Relaxed structures: Fm-3m MgO(100) on P63/mmc K3Sb(10-11)

8 cells of MgO(100) on 1 of K3Sb(10-11), with [01-1] along [1-210]; the film is strained by +1.9% and +0.5% in the plane and −0.4% along its normal. The learned potential PET-MAD placed the film on the substrate, for up to three pairs of terminations. DFT then relaxed up to 6 Å on each side of the interface, with the rest of the substrate held and the rest of the film rigid, and the same atoms of each slab alone.

The interface (30 K, 72 Mg, 72 O and 10 Sb atoms), relaxed in r2SCAN+rVV10:
184
Lattice="6.0301 0 0 -3.015 11.8999 0 0 0 56" pbc="T T F"
K -0.014 7.343 7.462
K 3.014 10.75 7.676
K 3.013 2.53 7.814
Sb -0.003 4.273 8.895
Sb -0.002 10.631 9.394
K 3.011 5.35 10.176
K -0.002 1.24 10.445
K 0.001 7.486 11.213
K 3.011 9.811 11.729
K 3.015 0.331 12.641
K 0 4.295 12.642
Sb 3.015 6.663 13.423
Sb 0 1.095 14.205
K 3.015 3.463 14.986
K 0 7.427 14.987
K 3.015 9.795 15.768
K 3.015 0.254 16.553
K 0 2.623 17.333
K 3.015 6.586 17.335
Sb 0 8.954 18.115
Sb 3.015 3.387 18.898
K 0 5.755 19.678
K 3.015 9.718 19.68
K 3.015 0.187 20.46
K 0 2.546 21.245
K 3.015 4.914 22.026
K 0 8.878 22.027
Sb 3.015 11.246 22.808
Sb 0 5.678 23.59
K 3.015 0.11 24.372
K 3.015 8.046 24.371
K 0.004 2.494 25.141
K 3.017 4.824 25.63
K 3.023 11.186 26.605
K 0.01 7.122 26.881
Sb 3.034 1.73 27.411
Sb 3.025 8.158 28.23
K 0.016 10.234 28.94
K 0.024 2.105 29.053
K 3.055 4.92 29.149
O 0.049 2.487 31.83
O 3.065 5.438 31.837
Mg -1.465 7 31.836
Mg 1.564 7.001 31.831
Mg 1.584 0.985 31.933
Mg 4.545 0.984 31.936
O 3.066 2.502 31.92
O 0.05 5.449 31.859
O 0.048 8.467 31.884
Mg -1.492 9.906 31.941
Mg 1.592 9.906 31.933
O 0.049 11.398 31.859
O 3.065 11.438 31.892
Mg 1.55 3.977 31.983
Mg 4.579 3.978 31.984
O 3.065 8.452 31.993
O 1.558 1.008 33.997
O 4.572 1.008 33.998
Mg 0.05 2.483 34.005
Mg 3.065 2.49 34.01
O 1.551 3.979 34.004
O 4.579 3.979 34.005
Mg 0.05 5.494 33.982
Mg 3.065 5.492 33.979
O -1.453 6.945 33.987
O 1.552 6.945 33.987
Mg 0.05 8.437 33.978
Mg 3.064 8.432 34.007
O -1.453 9.941 34.012
O 1.553 9.941 34.011
Mg 0.05 11.402 33.997
Mg 3.065 11.414 33.998
Mg 1.558 1.004 36.088
Mg 4.572 1.004 36.088
O 0.05 2.492 36.083
O 3.065 2.495 36.084
Mg 1.556 3.987 36.085
Mg 4.574 3.987 36.085
O 0.05 5.468 36.084
O 3.065 5.469 36.078
Mg -1.455 6.955 36.081
Mg 1.555 6.955 36.081
O 0.05 8.441 36.081
O 3.065 8.441 36.085
Mg -1.456 9.929 36.084
Mg 1.556 9.929 36.084
O 0.05 11.423 36.087
O 3.065 11.421 36.085
O 1.558 1.007 38.17
O 4.573 1.007 38.17
Mg 0.05 2.494 38.17
Mg 3.065 2.494 38.17
O 1.558 3.982 38.17
O 4.573 3.982 38.17
Mg 0.05 5.47 38.17
Mg 3.065 5.47 38.17
O -1.457 6.957 38.17
O 1.558 6.957 38.17
Mg 0.05 8.444 38.17
Mg 3.065 8.444 38.17
O -1.457 9.932 38.17
O 1.558 9.932 38.17
Mg 0.05 11.419 38.17
Mg 3.065 11.419 38.17
Mg 1.558 1.007 40.253
Mg 4.573 1.007 40.253
O 0.05 2.494 40.253
O 3.065 2.494 40.253
Mg 1.558 3.982 40.253
Mg 4.573 3.982 40.253
O 0.05 5.47 40.253
O 3.065 5.47 40.253
Mg -1.457 6.957 40.253
Mg 1.558 6.957 40.253
O 0.05 8.444 40.253
O 3.065 8.444 40.253
Mg -1.457 9.932 40.253
Mg 1.558 9.932 40.253
O 0.05 11.419 40.253
O 3.065 11.419 40.253
O 1.558 1.007 42.337
O 4.573 1.007 42.337
Mg 0.05 2.494 42.337
Mg 3.065 2.494 42.337
O 1.558 3.982 42.337
O 4.573 3.982 42.337
Mg 0.05 5.47 42.337
Mg 3.065 5.47 42.337
O -1.457 6.957 42.337
O 1.558 6.957 42.337
Mg 0.05 8.444 42.337
Mg 3.065 8.444 42.337
O -1.457 9.932 42.337
O 1.558 9.932 42.337
Mg 0.05 11.419 42.337
Mg 3.065 11.419 42.337
Mg 1.555 1.007 44.423
Mg 4.57 1.007 44.423
O 0.048 2.494 44.406
O 3.063 2.494 44.406
Mg 1.555 3.982 44.423
Mg 4.57 3.982 44.423
O 0.048 5.469 44.406
O 3.063 5.469 44.406
Mg -1.46 6.957 44.423
Mg 1.555 6.957 44.423
O 0.048 8.444 44.406
O 3.063 8.444 44.406
Mg -1.46 9.932 44.423
Mg 1.555 9.932 44.423
O 0.048 11.419 44.406
O 3.063 11.419 44.406
O 1.555 1.006 46.487
O 4.57 1.006 46.487
Mg 0.048 2.495 46.505
Mg 3.063 2.495 46.505
O 1.555 3.982 46.487
O 4.57 3.982 46.487
Mg 0.048 5.47 46.505
Mg 3.063 5.47 46.505
O -1.46 6.956 46.487
O 1.555 6.956 46.487
Mg 0.048 8.445 46.505
Mg 3.063 8.445 46.505
O -1.46 9.931 46.487
O 1.555 9.931 46.487
Mg 0.048 11.419 46.505
Mg 3.063 11.419 46.505
Mg 1.555 1.007 48.58
Mg 4.57 1.007 48.58
O 0.048 2.494 48.599
O 3.063 2.494 48.599
Mg 1.555 3.982 48.58
Mg 4.57 3.982 48.58
O 0.048 5.469 48.599
O 3.063 5.469 48.599
Mg -1.46 6.957 48.58
Mg 1.555 6.957 48.58
O 0.048 8.444 48.599
O 3.063 8.444 48.599
Mg -1.46 9.932 48.58
Mg 1.555 9.932 48.58
O 0.048 11.419 48.599
O 3.063 11.419 48.599

The strained slab of Fm-3m MgO(100) alone (72 Mg and 72 O atoms), relaxed in r2SCAN+rVV10:
144
Lattice="6.0301 0 0 -3.015 11.8999 0 0 0 30.24" pbc="T T F"
Mg 1.562 1.021 6.796
Mg 4.577 1.021 6.796
O 0.055 2.509 6.754
O 3.07 2.509 6.754
Mg 1.562 3.996 6.796
Mg 4.577 3.996 6.796
O 0.055 5.484 6.754
O 3.07 5.484 6.754
Mg -1.453 6.971 6.796
Mg 1.562 6.971 6.796
O 0.055 8.459 6.754
O 3.07 8.459 6.754
Mg -1.453 9.946 6.796
Mg 1.562 9.946 6.796
O 0.055 11.434 6.754
O 3.07 11.434 6.754
O 1.562 1.021 8.867
O 4.577 1.021 8.867
Mg 0.055 2.509 8.86
Mg 3.07 2.509 8.86
O 1.562 3.996 8.867
O 4.577 3.996 8.867
Mg 0.055 5.484 8.86
Mg 3.07 5.484 8.86
O -1.453 6.971 8.867
O 1.562 6.971 8.867
Mg 0.055 8.459 8.86
Mg 3.07 8.459 8.86
O -1.453 9.946 8.867
O 1.562 9.946 8.867
Mg 0.055 11.434 8.86
Mg 3.07 11.434 8.86
Mg 1.562 1.021 10.951
Mg 4.577 1.021 10.951
O 0.055 2.509 10.95
O 3.07 2.509 10.95
Mg 1.562 3.996 10.951
Mg 4.577 3.996 10.951
O 0.055 5.484 10.95
O 3.07 5.484 10.95
Mg -1.453 6.971 10.951
Mg 1.562 6.971 10.951
O 0.055 8.459 10.95
O 3.07 8.459 10.95
Mg -1.453 9.946 10.951
Mg 1.562 9.946 10.951
O 0.055 11.434 10.95
O 3.07 11.434 10.95
O 1.562 1.021 13.037
O 4.577 1.021 13.037
Mg 0.055 2.509 13.037
Mg 3.07 2.509 13.037
O 1.562 3.996 13.037
O 4.577 3.996 13.037
Mg 0.055 5.484 13.037
Mg 3.07 5.484 13.037
O -1.453 6.971 13.037
O 1.562 6.971 13.037
Mg 0.055 8.459 13.037
Mg 3.07 8.459 13.037
O -1.453 9.946 13.037
O 1.562 9.946 13.037
Mg 0.055 11.434 13.037
Mg 3.07 11.434 13.037
Mg 1.562 1.021 15.12
Mg 4.577 1.021 15.12
O 0.055 2.509 15.12
O 3.07 2.509 15.12
Mg 1.562 3.996 15.12
Mg 4.577 3.996 15.12
O 0.055 5.484 15.12
O 3.07 5.484 15.12
Mg -1.453 6.971 15.12
Mg 1.562 6.971 15.12
O 0.055 8.459 15.12
O 3.07 8.459 15.12
Mg -1.453 9.946 15.12
Mg 1.562 9.946 15.12
O 0.055 11.434 15.12
O 3.07 11.434 15.12
O 1.562 1.021 17.204
O 4.577 1.021 17.204
Mg 0.055 2.509 17.204
Mg 3.07 2.509 17.204
O 1.562 3.996 17.204
O 4.577 3.996 17.204
Mg 0.055 5.484 17.204
Mg 3.07 5.484 17.204
O -1.453 6.971 17.204
O 1.562 6.971 17.204
Mg 0.055 8.459 17.204
Mg 3.07 8.459 17.204
O -1.453 9.946 17.204
O 1.562 9.946 17.204
Mg 0.055 11.434 17.204
Mg 3.07 11.434 17.204
Mg 1.56 1.021 19.289
Mg 4.575 1.021 19.289
O 0.053 2.508 19.273
O 3.068 2.508 19.273
Mg 1.56 3.996 19.289
Mg 4.575 3.996 19.289
O 0.053 5.483 19.273
O 3.068 5.483 19.273
Mg -1.455 6.971 19.289
Mg 1.56 6.971 19.289
O 0.053 8.458 19.273
O 3.068 8.458 19.273
Mg -1.455 9.946 19.289
Mg 1.56 9.946 19.289
O 0.053 11.433 19.273
O 3.068 11.433 19.273
O 1.56 1.021 21.354
O 4.575 1.021 21.354
Mg 0.053 2.509 21.372
Mg 3.068 2.509 21.372
O 1.56 3.996 21.354
O 4.575 3.996 21.354
Mg 0.053 5.484 21.372
Mg 3.068 5.484 21.372
O -1.455 6.971 21.354
O 1.56 6.971 21.354
Mg 0.053 8.459 21.372
Mg 3.068 8.459 21.372
O -1.455 9.946 21.354
O 1.56 9.946 21.354
Mg 0.053 11.434 21.372
Mg 3.068 11.434 21.372
Mg 1.56 1.021 23.447
Mg 4.575 1.021 23.447
Mg 1.56 3.996 23.447
Mg 4.575 3.996 23.447
Mg -1.455 6.971 23.447
Mg 1.56 6.971 23.447
Mg -1.455 9.946 23.447
Mg 1.56 9.946 23.447
O 0.053 2.509 23.466
O 3.068 2.509 23.466
O 0.053 5.484 23.466
O 3.068 5.484 23.466
O 0.053 8.459 23.466
O 3.068 8.459 23.466
O 0.053 11.434 23.466
O 3.068 11.434 23.466
